Relaxed structures from a DFT study of C2H4 adsorbed on Si-terminated C49-TiSi2(021) (axes a < c < b)

They can include metastable forms and reference structures, such as a clean host or a free molecule. Learned potentials proposed many of the starting structures, and made any amorphous part.

A slab (C2H4Si60Ti30), relaxed in rev-vdW-DF2 with the first 50 atoms held:
96
Lattice="11.7086 0 0 -1.6479 11.592 0 0 0 25" pbc="T T F"
Si 1.822 2.099 6
Si 10.859 4.418 6
Si 8.188 6.736 6
Si 5.517 9.055 6
Si 2.845 11.373 6
Si 8.806 2.053 6.371
Si 6.135 4.371 6.371
Si 3.464 6.689 6.371
Si 0.793 9.008 6.371
Si 9.83 11.326 6.371
Ti 7.108 0.096 7.026
Ti 4.437 2.414 7.026
Ti 1.766 4.732 7.026
Ti -0.906 7.051 7.026
Ti 8.132 9.369 7.026
Ti 11.299 2.226 7.299
Ti 8.627 4.544 7.299
Ti 5.956 6.863 7.299
Ti 3.285 9.181 7.299
Ti 0.614 11.499 7.299
Si 9.6 0.269 7.954
Si 6.929 2.587 7.954
Si 4.258 4.906 7.954
Si 1.586 7.224 7.954
Si -1.085 9.543 7.954
Si 4.876 0.222 8.325
Si 2.205 2.541 8.325
Si -0.466 4.859 8.325
Si 8.571 7.177 8.325
Si 5.9 9.496 8.325
Si 0.732 0.844 9.162
Si 9.77 3.162 9.162
Si 7.098 5.481 9.162
Si 4.427 7.799 9.162
Si 1.756 10.117 9.162
Si 7.717 0.797 9.533
Si 5.045 3.115 9.533
Si 2.374 5.434 9.533
Si -0.297 7.752 9.533
Si 8.74 10.07 9.533
Ti 3.347 1.158 10.188
Ti 0.676 3.477 10.188
Ti 9.713 5.795 10.188
Ti 7.042 8.114 10.188
Ti 4.371 10.432 10.188
Ti 10.209 0.97 10.46
Ti 7.538 3.289 10.46
Ti 4.866 5.607 10.46
Ti 2.195 7.926 10.46
Ti -0.476 10.244 10.46
Si 5.838 1.342 11.143
Si 3.197 3.651 11.122
Si 0.49 5.994 11.123
Si 9.546 8.281 11.148
Si 6.867 10.608 11.135
Si 1.126 1.27 11.473
Si 10.139 3.619 11.478
Si 7.512 5.946 11.517
Si 4.854 8.287 11.511
Si 2.165 10.594 11.51
Si 8.681 1.93 12.32
Si 6.028 4.259 12.326
Si 3.387 6.596 12.313
Si 0.698 8.897 12.314
Si 9.724 11.182 12.321
Si 1.268 4.161 12.705
Si 7.627 8.774 12.814
Si 4.948 11.101 12.814
Si 3.914 1.838 12.895
Si 10.317 6.442 12.924
Ti 11.206 2.122 13.218
Ti 5.913 6.811 13.336
Ti 3.245 9.135 13.327
Ti 0.563 11.437 13.348
Ti 8.582 4.481 13.366
Ti 1.157 6.705 13.543
Ti 6.449 2.052 13.623
Ti 3.768 4.4 13.586
Ti 10.164 8.991 13.623
Ti 7.484 11.319 13.612
Si 1.9 2.385 14.245
Si -0.489 4.535 14.304
Si 4.801 0.106 14.377
Si 8.471 7.084 14.383
Si 5.822 9.403 14.361
Si 8.909 2.149 14.635
Si 6.206 4.472 14.638
Si 3.552 6.822 14.63
Si 0.887 9.101 14.628
Si 9.916 11.443 14.636
C 1.884 3.529 15.824
H 2.749 4.235 15.828
C 0.564 4.346 15.965
H 0.769 5.327 16.424
H -0.119 3.815 16.649
H 2.046 2.892 16.709

A slab (C2H4Si60Ti30), relaxed in rev-vdW-DF2 with the first 50 atoms held:
96
Lattice="11.7086 0 0 -1.6479 11.592 0 0 0 25" pbc="T T F"
Si 1.822 2.099 6
Si 10.859 4.418 6
Si 8.188 6.736 6
Si 5.517 9.055 6
Si 2.845 11.373 6
Si 8.806 2.053 6.371
Si 6.135 4.371 6.371
Si 3.464 6.689 6.371
Si 0.793 9.008 6.371
Si 9.83 11.326 6.371
Ti 7.108 0.096 7.026
Ti 4.437 2.414 7.026
Ti 1.766 4.732 7.026
Ti -0.906 7.051 7.026
Ti 8.132 9.369 7.026
Ti 11.299 2.226 7.299
Ti 8.627 4.544 7.299
Ti 5.956 6.863 7.299
Ti 3.285 9.181 7.299
Ti 0.614 11.499 7.299
Si 9.6 0.269 7.954
Si 6.929 2.587 7.954
Si 4.258 4.906 7.954
Si 1.586 7.224 7.954
Si -1.085 9.543 7.954
Si 4.876 0.222 8.325
Si 2.205 2.541 8.325
Si -0.466 4.859 8.325
Si 8.571 7.177 8.325
Si 5.9 9.496 8.325
Si 0.732 0.844 9.162
Si 9.77 3.162 9.162
Si 7.098 5.481 9.162
Si 4.427 7.799 9.162
Si 1.756 10.117 9.162
Si 7.717 0.797 9.533
Si 5.045 3.115 9.533
Si 2.374 5.434 9.533
Si -0.297 7.752 9.533
Si 8.74 10.07 9.533
Ti 3.347 1.158 10.188
Ti 0.676 3.477 10.188
Ti 9.713 5.795 10.188
Ti 7.042 8.114 10.188
Ti 4.371 10.432 10.188
Ti 10.209 0.97 10.46
Ti 7.538 3.289 10.46
Ti 4.866 5.607 10.46
Ti 2.195 7.926 10.46
Ti -0.476 10.244 10.46
Si 5.846 1.338 11.141
Si 0.502 5.976 11.141
Si 9.545 8.3 11.142
Si 6.874 10.618 11.142
Si 3.167 3.649 11.161
Si 1.126 1.298 11.478
Si 10.166 3.651 11.497
Si 7.514 5.962 11.515
Si 4.845 8.278 11.514
Si 2.184 10.579 11.497
Si 8.694 1.937 12.314
Si 6.042 4.262 12.319
Si 3.37 6.582 12.319
Si 0.695 8.881 12.314
Si 9.751 11.235 12.373
Si 10.289 6.471 12.831
Si 7.629 8.789 12.805
Si 4.959 11.097 12.83
Si 3.932 1.816 12.874
Si 1.244 4.148 12.874
Ti 11.212 2.195 13.235
Ti 0.595 11.409 13.235
Ti 8.576 4.49 13.335
Ti 5.916 6.816 13.334
Ti 3.239 9.122 13.335
Ti 6.457 2.046 13.625
Ti 3.803 4.381 13.59
Ti 1.117 6.681 13.625
Ti 10.145 9.053 13.628
Ti 7.536 11.318 13.627
Si 1.993 2.296 14.284
Si 4.794 0.079 14.361
Si -0.596 4.757 14.362
Si 8.492 7.11 14.37
Si 5.844 9.408 14.37
Si 8.914 2.131 14.626
Si 6.212 4.471 14.633
Si 3.553 6.78 14.633
Si 0.856 9.125 14.626
Si 9.988 11.506 14.786
C 1.697 1.948 16.164
C 0.683 0.792 16.377
H 2.672 1.709 16.616
H 1.339 2.881 16.627
H 11.517 1.148 16.946
H -0.504 11.571 16.962
